Relaxed structures from a DFT study of the reaction SiH3CH3(g) → SiH2CH3* + H* (dissociative adsorption; SiH2CH3 goes to the Si rest atom and H to the Si adatom) at an adatom and the nearest rest atom (bare Si and bare Si) on clean Si(111)-2×2 with adatoms

They can include metastable forms and reference structures, such as a clean host or a free molecule. Learned potentials proposed many of the starting structures, and made any amorphous part.

A slab (CH18Si100), relaxed in r2SCAN+rVV10 with the first 36 atoms held:
119
Lattice="13.3149 0 0 6.6575 11.5311 0 0 0 30" pbc="T T F"
H 0 0 6
H 6.657 0 6
H 3.329 1.922 6
H 9.986 1.922 6
H 6.658 3.844 6
H 13.315 3.844 6
H 3.329 5.766 6
H 9.986 5.766 6
H 6.657 7.687 6
H 13.315 7.687 6
H 9.986 9.609 6
H 16.644 9.609 6
Si 0 0 7.49
Si 6.657 0 7.49
Si 3.329 1.922 7.49
Si 9.986 1.922 7.49
Si 6.658 3.844 7.49
Si 13.315 3.844 7.49
Si 3.329 5.766 7.49
Si 9.986 5.766 7.49
Si 6.657 7.687 7.49
Si 13.315 7.687 7.49
Si 9.986 9.609 7.49
Si 16.644 9.609 7.49
Si 2.219 0 8.275
Si 8.877 0 8.275
Si 5.548 1.922 8.275
Si 12.205 1.922 8.275
Si 2.219 3.844 8.275
Si 8.877 3.844 8.275
Si 5.548 5.766 8.275
Si 12.205 5.766 8.275
Si 8.877 7.687 8.275
Si 15.534 7.687 8.275
Si 5.548 9.609 8.275
Si 12.205 9.609 8.275
Si 2.213 0.004 10.635
Si 5.549 1.921 10.587
Si 12.208 1.922 10.637
Si 15.528 3.84 10.636
Si 8.877 3.851 10.635
Si 5.555 5.769 10.636
Si 12.204 5.765 10.593
Si 8.875 7.685 10.637
Si 15.533 7.69 10.636
Si 5.548 9.61 10.593
Si 12.212 9.606 10.636
Si 15.535 11.524 10.636
Si 4.449 0.018 11.384
Si 7.746 1.922 11.385
Si 4.45 3.825 11.386
Si 11.108 3.864 11.403
Si 14.4 5.767 11.4
Si 4.45 7.709 11.4
Si 11.107 7.666 11.401
Si 7.743 9.609 11.401
Si 14.427 9.606 11.449
Si 17.767 11.51 11.402
Si 14.421 1.921 11.451
Si 7.769 5.767 11.451
Si 4.468 0.045 13.734
Si 7.717 1.92 13.735
Si 4.469 3.792 13.737
Si 14.404 1.92 13.824
Si 11.134 3.904 13.756
Si 7.779 5.782 13.824
Si 14.351 5.766 13.754
Si 11.133 7.621 13.755
Si 4.474 7.751 13.754
Si 7.696 9.608 13.754
Si 14.437 9.59 13.822
Si 17.793 11.467 13.756
Si 10 1.919 14.213
Si 16.641 5.771 14.196
Si 9.983 9.598 14.207
Si 3.317 1.919 14.598
Si 6.667 3.851 14.6
Si 13.324 11.519 14.592
Si 0.005 0.003 14.666
Si 13.319 3.838 14.663
Si 9.982 5.764 14.663
Si 6.661 7.682 14.659
Si 13.319 7.692 14.663
Si 16.639 9.608 14.664
Si 9.996 1.915 16.49
Si 16.641 5.769 16.475
Si 9.986 9.601 16.486
Si 3.28 1.92 16.995
Si 6.689 3.884 16.999
Si 13.347 11.485 16.991
Si 13.233 3.953 17.064
Si 10.132 5.775 17.063
Si 13.256 7.555 17.065
Si 6.601 7.816 17.059
Si 16.788 9.598 17.066
Si 19.888 11.413 17.067
Si 5.551 1.918 17.405
Si 8.989 0.094 17.634
Si 12.088 1.916 17.608
Si 8.993 3.746 17.622
Si 15.567 3.985 17.616
Si 5.41 5.809 17.609
Si 15.595 7.586 17.587
Si 8.938 7.782 17.596
Si 12.073 9.561 17.625
Si 8.903 11.388 17.624
Si 12.208 5.76 18.163
Si 5.551 9.604 18.166
Si 10.009 1.921 19.006
Si 16.635 5.781 18.966
Si 9.976 9.59 18.973
H 5.518 1.867 19.226
H 7.56 3.697 20.555
H 5.954 4.434 20.713
Si 5.814 1.976 20.754
H 6.691 0.816 21.029
C 6.598 3.625 21.065
H 4.479 1.81 21.376
H 6.767 3.764 22.135

A slab (CH18Si100, net moment 2 μB), relaxed in r2SCAN+rVV10 with the first 36 atoms held:
119
Lattice="13.3149 0 0 6.6575 11.5311 0 0 0 30" pbc="T T F"
H 0 0 6
H 6.657 0 6
H 3.329 1.922 6
H 9.986 1.922 6
H 6.658 3.844 6
H 13.315 3.844 6
H 3.329 5.766 6
H 9.986 5.766 6
H 6.657 7.687 6
H 13.315 7.687 6
H 9.986 9.609 6
H 16.644 9.609 6
Si 0 0 7.49
Si 6.657 0 7.49
Si 3.329 1.922 7.49
Si 9.986 1.922 7.49
Si 6.658 3.844 7.49
Si 13.315 3.844 7.49
Si 3.329 5.766 7.49
Si 9.986 5.766 7.49
Si 6.657 7.687 7.49
Si 13.315 7.687 7.49
Si 9.986 9.609 7.49
Si 16.644 9.609 7.49
Si 2.219 0 8.275
Si 8.877 0 8.275
Si 5.548 1.922 8.275
Si 12.205 1.922 8.275
Si 2.219 3.844 8.275
Si 8.877 3.844 8.275
Si 5.548 5.766 8.275
Si 12.205 5.766 8.275
Si 8.877 7.687 8.275
Si 15.534 7.687 8.275
Si 5.548 9.609 8.275
Si 12.205 9.609 8.275
Si 2.212 0.005 10.637
Si 5.549 1.923 10.586
Si 12.206 1.922 10.637
Si 15.526 3.841 10.637
Si 8.877 3.851 10.637
Si 5.553 5.77 10.636
Si 12.206 5.765 10.588
Si 8.875 7.684 10.639
Si 15.533 7.689 10.638
Si 5.547 9.609 10.589
Si 12.214 9.605 10.637
Si 15.535 11.523 10.637
Si 4.449 0.019 11.384
Si 7.744 1.921 11.387
Si 4.449 3.824 11.385
Si 11.109 3.868 11.401
Si 14.396 5.767 11.403
Si 4.452 7.711 11.402
Si 11.109 7.665 11.399
Si 7.742 9.609 11.399
Si 17.769 11.507 11.402
Si 14.419 1.923 11.45
Si 7.767 5.766 11.454
Si 14.427 9.606 11.453
Si 4.469 0.053 13.737
Si 7.719 1.925 13.735
Si 4.464 3.804 13.732
Si 14.393 1.923 13.824
Si 11.134 3.904 13.752
Si 7.777 5.785 13.829
Si 14.351 5.762 13.754
Si 11.137 7.617 13.756
Si 17.785 7.751 13.753
Si 7.685 9.61 13.757
Si 14.439 9.586 13.829
Si 17.785 11.465 13.753
Si 9.999 1.921 14.213
Si 16.636 5.776 14.213
Si 9.981 9.601 14.178
Si 3.307 1.928 14.586
Si 6.663 3.854 14.602
Si 13.328 11.519 14.596
Si 13.313 0.004 14.669
Si 13.315 3.841 14.674
Si 9.982 5.762 14.665
Si 6.655 7.683 14.666
Si 13.318 7.689 14.671
Si 16.64 9.608 14.675
Si 10.001 1.915 16.484
Si 16.632 5.774 16.485
Si 9.973 9.588 16.459
Si 3.261 1.943 16.985
Si 6.689 3.902 17.006
Si 13.362 11.489 17
Si 13.233 3.947 17.074
Si 10.131 5.757 17.069
Si 13.27 7.542 17.076
Si 6.576 7.808 17.07
Si 16.774 9.59 17.076
Si 19.866 11.421 17.074
Si 5.543 1.925 17.41
Si 9.008 0.112 17.643
Si 12.064 1.926 17.636
Si 8.996 3.718 17.631
Si 15.566 4.011 17.642
Si 5.379 5.806 17.638
Si 15.608 7.565 17.634
Si 8.921 7.765 17.575
Si 12.074 9.558 17.596
Si 8.897 11.393 17.591
Si 12.205 5.756 18.175
Si 18.855 9.606 18.175
Si 9.974 9.593 18.89
Si 10.003 1.918 19.062
H 5.354 1.953 19.14
Si 16.634 5.777 19.064
H 7.398 3.876 20.368
H 6.996 0.846 20.491
Si 5.959 1.895 20.582
H 5.759 4.326 20.89
C 6.557 3.59 21.004
H 4.776 1.445 21.35
H 6.897 3.605 22.043

A slab (CH18Si100), relaxed in r2SCAN+rVV10 with the first 36 atoms held:
119
Lattice="13.3149 0 0 6.6575 11.5311 0 0 0 30" pbc="T T F"
H 0 0 6
H 6.657 0 6
H 3.329 1.922 6
H 9.986 1.922 6
H 6.658 3.844 6
H 13.315 3.844 6
H 3.329 5.766 6
H 9.986 5.766 6
H 6.657 7.687 6
H 13.315 7.687 6
H 9.986 9.609 6
H 16.644 9.609 6
Si 0 0 7.49
Si 6.657 0 7.49
Si 3.329 1.922 7.49
Si 9.986 1.922 7.49
Si 6.658 3.844 7.49
Si 13.315 3.844 7.49
Si 3.329 5.766 7.49
Si 9.986 5.766 7.49
Si 6.657 7.687 7.49
Si 13.315 7.687 7.49
Si 9.986 9.609 7.49
Si 16.644 9.609 7.49
Si 2.219 0 8.275
Si 8.877 0 8.275
Si 5.548 1.922 8.275
Si 12.205 1.922 8.275
Si 2.219 3.844 8.275
Si 8.877 3.844 8.275
Si 5.548 5.766 8.275
Si 12.205 5.766 8.275
Si 8.877 7.687 8.275
Si 15.534 7.687 8.275
Si 5.548 9.609 8.275
Si 12.205 9.609 8.275
Si 2.216 0.007 10.637
Si 5.549 1.922 10.588
Si 12.213 1.922 10.637
Si 2.216 3.837 10.637
Si 8.873 3.85 10.637
Si 5.555 5.766 10.637
Si 12.206 5.765 10.588
Si 8.873 7.681 10.637
Si 15.531 7.693 10.637
Si 5.548 9.609 10.588
Si 12.213 9.61 10.637
Si 15.53 11.525 10.637
Si 4.451 0.021 11.394
Si 7.743 1.922 11.395
Si 4.451 3.823 11.395
Si 11.108 3.864 11.395
Si 14.401 5.765 11.395
Si 4.45 7.708 11.394
Si 11.109 7.666 11.394
Si 7.744 9.61 11.393
Si 17.765 11.51 11.394
Si 1.109 1.922 11.46
Si 7.767 5.765 11.46
Si 14.425 9.609 11.461
Si 4.477 0.067 13.746
Si 7.691 1.922 13.748
Si 4.478 3.777 13.748
Si 11.134 3.91 13.748
Si 14.348 5.766 13.748
Si 11.135 7.621 13.746
Si 4.476 7.754 13.747
Si 7.691 9.61 13.745
Si 17.792 11.463 13.747
Si 14.423 1.922 13.836
Si 7.767 5.765 13.837
Si 14.425 9.609 13.837
Si 9.987 1.92 14.173
Si 3.329 5.765 14.175
Si 9.987 9.609 14.169
Si 0.003 0.006 14.656
Si 3.32 1.922 14.654
Si 6.662 3.849 14.66
Si 13.319 3.838 14.658
Si 9.98 5.766 14.655
Si 6.662 7.682 14.653
Si 13.319 7.693 14.658
Si 16.637 9.609 14.658
Si 13.319 11.524 14.656
Si 9.983 1.93 16.447
Si 16.638 5.771 16.448
Si 9.987 9.621 16.442
Si 6.583 0.13 17.058
Si 3.475 1.925 17.055
Si 6.582 3.717 17.063
Si 13.241 3.973 17.062
Si 10.13 5.771 17.056
Si 13.239 7.563 17.062
Si 6.584 7.819 17.053
Si 16.79 9.614 17.061
Si 19.896 11.405 17.058
Si 8.93 0.1 17.573
Si 12.095 1.924 17.571
Si 8.93 3.753 17.572
Si 2.275 3.941 17.575
Si 5.437 5.768 17.568
Si 15.588 7.596 17.575
Si 8.933 7.79 17.561
Si 12.094 9.613 17.572
Si 8.929 11.441 17.571
Si 5.543 1.92 18.176
Si 12.2 5.768 18.177
Si 5.548 9.61 18.179
Si 9.984 9.611 18.848
Si 9.986 1.928 18.852
Si 3.335 5.767 18.855
H 7.612 6.128 19.694
H 9.133 5.701 20.491
H 7.329 3.27 20.736
C 8.079 5.931 20.664
H 8.021 6.851 21.248
Si 7.203 4.522 21.525
H 5.756 4.829 21.678
H 7.782 4.291 22.873

A slab (CH18Si100), relaxed in r2SCAN+rVV10 with the first 36 atoms held:
119
Lattice="13.3149 0 0 6.6575 11.5311 0 0 0 30" pbc="T T F"
H 0 0 6
H 6.657 0 6
H 3.329 1.922 6
H 9.986 1.922 6
H 6.658 3.844 6
H 13.315 3.844 6
H 3.329 5.766 6
H 9.986 5.766 6
H 6.657 7.687 6
H 13.315 7.687 6
H 9.986 9.609 6
H 16.644 9.609 6
Si 0 0 7.49
Si 6.657 0 7.49
Si 3.329 1.922 7.49
Si 9.986 1.922 7.49
Si 6.658 3.844 7.49
Si 13.315 3.844 7.49
Si 3.329 5.766 7.49
Si 9.986 5.766 7.49
Si 6.657 7.687 7.49
Si 13.315 7.687 7.49
Si 9.986 9.609 7.49
Si 16.644 9.609 7.49
Si 2.219 0 8.275
Si 8.877 0 8.275
Si 5.548 1.922 8.275
Si 12.205 1.922 8.275
Si 2.219 3.844 8.275
Si 8.877 3.844 8.275
Si 5.548 5.766 8.275
Si 12.205 5.766 8.275
Si 8.877 7.687 8.275
Si 15.534 7.687 8.275
Si 5.548 9.609 8.275
Si 12.205 9.609 8.275
Si 2.216 0.006 10.637
Si 5.548 1.922 10.589
Si 12.213 1.922 10.637
Si 2.216 3.837 10.637
Si 8.873 3.85 10.637
Si 5.556 5.765 10.637
Si 12.206 5.765 10.589
Si 8.873 7.681 10.637
Si 15.531 7.694 10.637
Si 5.548 9.609 10.589
Si 12.213 9.609 10.637
Si 15.531 11.525 10.637
Si 4.451 0.021 11.394
Si 7.744 1.922 11.394
Si 4.451 3.823 11.394
Si 11.108 3.864 11.395
Si 14.401 5.765 11.394
Si 4.451 7.708 11.394
Si 11.108 7.666 11.394
Si 7.743 9.609 11.394
Si 17.766 11.511 11.394
Si 1.11 1.922 11.46
Si 7.768 5.765 11.461
Si 14.425 9.609 11.459
Si 4.477 0.066 13.747
Si 7.691 1.922 13.747
Si 4.477 3.777 13.747
Si 11.134 3.91 13.748
Si 14.349 5.765 13.747
Si 11.135 7.62 13.746
Si 4.477 7.754 13.747
Si 7.691 9.609 13.747
Si 17.793 11.464 13.746
Si 1.11 1.922 13.836
Si 7.767 5.766 13.837
Si 14.425 9.609 13.834
Si 9.987 1.921 14.172
Si 3.33 5.765 14.173
Si 9.987 9.609 14.171
Si 0.004 0.006 14.657
Si 3.322 1.922 14.656
Si 13.319 3.837 14.657
Si 6.662 3.85 14.656
Si 9.979 5.766 14.657
Si 6.662 7.682 14.658
Si 13.319 7.693 14.654
Si 16.637 9.609 14.654
Si 13.319 11.525 14.654
Si 9.982 1.926 16.446
Si 16.642 5.77 16.447
Si 9.982 9.615 16.445
Si 6.585 0.126 17.056
Si 3.472 1.925 17.059
Si 6.583 3.721 17.059
Si 13.242 3.972 17.059
Si 10.134 5.77 17.06
Si 13.241 7.564 17.055
Si 6.584 7.816 17.061
Si 16.788 9.612 17.055
Si 19.897 11.405 17.059
Si 8.931 0.095 17.572
Si 12.095 1.923 17.568
Si 8.931 3.752 17.571
Si 15.589 3.942 17.572
Si 5.436 5.768 17.573
Si 15.587 7.597 17.569
Si 8.932 7.785 17.571
Si 12.095 9.61 17.567
Si 8.93 11.439 17.572
Si 5.548 1.923 18.171
Si 12.208 5.77 18.176
Si 18.859 9.61 18.177
Si 9.985 1.921 18.85
Si 9.992 9.611 18.85
Si 16.639 5.773 18.853
H 14.562 9.455 19.624
H 7.009 0.536 20.856
Si 14.146 9.645 21.046
H 12.753 9.146 21.176
H 8.644 0.256 21.47
C 14.267 11.444 21.523
H 15.032 8.796 21.883
H 7.255 0.068 22.543
